Relaxed surfaces of CaNiN (P42/mmc)

Miller indices refer to the conventional cell with roughly a = 3.6 Å, c = 7.0 Å. A slab's termination, or an adsorbate's site, needn't be the most stable one. Unless it was free, the lattice is the bulk crystal's, which may come from another functional.

A (101) slab (20 Ca, 20 N and 20 Ni atoms), relaxed in r2SCAN:
60
Lattice="3.5265 0 0 0 15.7385 0 0 0 30.7829" pbc="T T F"
Ni 1.763 15.546 7.97
Ca 0 12.805 8.301
Ca 0 4.798 8.448
Ni 1.763 2.28 8.897
N 0 10.412 8.939
Ni 1.763 10.432 8.947
N 0 2.369 8.95
N 1.763 6.233 9.122
N 1.763 14.213 9.09
Ca 0 7.896 9.634
Ca 0 0.087 10.004
Ni 1.763 5.483 10.733
Ni 1.763 13.4 10.661
Ca 0 3.16 11.446
Ca 0 11.014 11.365
N 0 8.627 12.098
Ni 1.763 8.627 12.107
N 1.763 12.581 12.211
N 0 0.837 12.32
Ni 1.763 0.832 12.325
N 1.763 4.691 12.316
Ca 0 6.295 13.008
Ca 0 14.167 13.028
Ni 1.763 11.774 13.764
Ni 1.763 3.924 13.881
Ca 0 9.402 14.522
Ca 0 1.584 14.663
N 1.763 10.971 15.324
N 0 7.063 15.391
Ni 1.763 7.063 15.391
N 0 14.932 15.391
Ni 1.763 14.932 15.391
N 1.763 3.155 15.459
Ca 0 12.541 16.119
Ca 0 4.724 16.261
Ni 1.763 10.201 16.902
Ni 1.763 2.352 17.019
Ca 0 7.831 17.775
Ca 0 15.697 17.755
N 1.763 9.435 18.467
N 0 13.289 18.463
Ni 1.763 13.293 18.458
N 1.763 1.545 18.572
N 0 5.499 18.685
Ni 1.763 5.498 18.676
Ca 0 10.966 19.337
Ca 0 3.112 19.418
Ni 1.763 0.726 20.122
Ni 1.763 8.643 20.05
Ca 0 14.039 20.779
Ca 0 6.23 21.149
N 1.763 7.892 21.661
N 1.763 15.651 21.693
N 0 3.713 21.844
Ni 1.763 3.694 21.835
N 0 11.756 21.832
Ni 1.763 11.846 21.886
Ca 0 9.327 22.335
Ca 0 1.321 22.481
Ni 1.763 14.318 22.813
